Relaxed crystal structures

Li2PdP (P63/mmc), relaxed in r2SCAN:
{"group": "P6_3/mmc", "cell": {"a": 4.083, "c": 7.929}, "sites": [["Li", "4f", "1/3", "2/3", 0.5792], ["Pd", "2b", 0, 0, 0.25], ["P", "2c", "1/3", "2/3", 0.25]]}

Li2CuP (P63/mmc), relaxed in r2SCAN:
{"group": "P6_3/mmc", "cell": {"a": 3.995, "c": 7.737}, "sites": [["Li", "4f", "1/3", "2/3", 0.585], ["Cu", "2b", 0, 0, 0.25], ["P", "2c", "1/3", "2/3", 0.25]]}

Li2RhP (P63/mmc), relaxed in r2SCAN:
{"group": "P6_3/mmc", "cell": {"a": 3.969, "c": 8.101}, "sites": [["Li", "4f", "1/3", "2/3", 0.5768], ["Rh", "2b", 0, 0, 0.25], ["P", "2c", "1/3", "2/3", 0.25]]}

Li3Si (P63/mmc), relaxed in r2SCAN:
{"group": "P6_3/mmc", "cell": {"a": 4.396, "c": 8.016}, "sites": [["Li", "4f", "1/3", "2/3", 0.5829], ["Li", "2b", 0, 0, 0.25], ["Si", "2c", "1/3", "2/3", 0.25]]}

Li3Si (Fm-3m), relaxed in r2SCAN:
{"group": "Fm-3m", "cell": {"a": 6.154}, "sites": [["Si", "4a", 0, 0, 0], ["Li", "4b", 0.5, 0.5, 0.5], ["Li", "8c", 0.25, 0.25, 0.25]]}

Li (P63/mmc), relaxed in r2SCAN:
{"group": "P6_3/mmc", "cell": {"a": 4.869, "c": 8.716}, "sites": [["Li", "4f", "1/3", "2/3", 0.5779], ["Li", "2b", 0, 0, 0.25], ["Li", "2c", "1/3", "2/3", 0.25]]}

LiB (P63/mmc), relaxed in r2SCAN:
{"group": "P6_3/mmc", "cell": {"a": 3.05, "c": 11.34}, "sites": [["Li", "4f", "1/3", "2/3", 0.6287], ["B", "2b", 0, 0, 0.25], ["B", "2c", "1/3", "2/3", 0.25]]}

LiMg2Rh (P63/mmc), relaxed in r2SCAN:
{"group": "P6_3/mmc", "cell": {"a": 4.404, "c": 8.227}, "sites": [["Mg", "4f", "1/3", "2/3", 0.5823], ["Li", "2b", 0, 0, 0.25], ["Rh", "2c", "1/3", "2/3", 0.25]]}

LiCa2Si (P63/mmc), relaxed in r2SCAN:
{"group": "P6_3/mmc", "cell": {"a": 4.769, "c": 9.752}, "sites": [["Ca", "4f", "1/3", "2/3", 0.587], ["Li", "2b", 0, 0, 0.25], ["Si", "2c", "1/3", "2/3", 0.25]]}

LiCa2P (P63/mmc), relaxed in r2SCAN:
{"group": "P6_3/mmc", "cell": {"a": 4.147, "c": 14.066}, "sites": [["Ca", "4f", "1/3", "2/3", 0.6145], ["Li", "2b", 0, 0, 0.25], ["P", "2c", "1/3", "2/3", 0.25]]}

Li3Ru (Cmcm), relaxed in r2SCAN:
{"group": "Cmcm", "cell": {"a": 4.191, "b": 8.204, "c": 7.677}, "sites": [["Li", "4c", 0, 0.0239, 0.25], ["Li", "8f", 0, 0.3435, 0.0816], ["Ru", "4c", 0, 0.7002, 0.25]]}

NaLi2Si (P63/mmc), relaxed in r2SCAN:
{"group": "P6_3/mmc", "cell": {"a": 4.859, "c": 7.978}, "sites": [["Li", "4f", "1/3", "2/3", 0.5767], ["Na", "2b", 0, 0, 0.25], ["Si", "2c", "1/3", "2/3", 0.25]]}
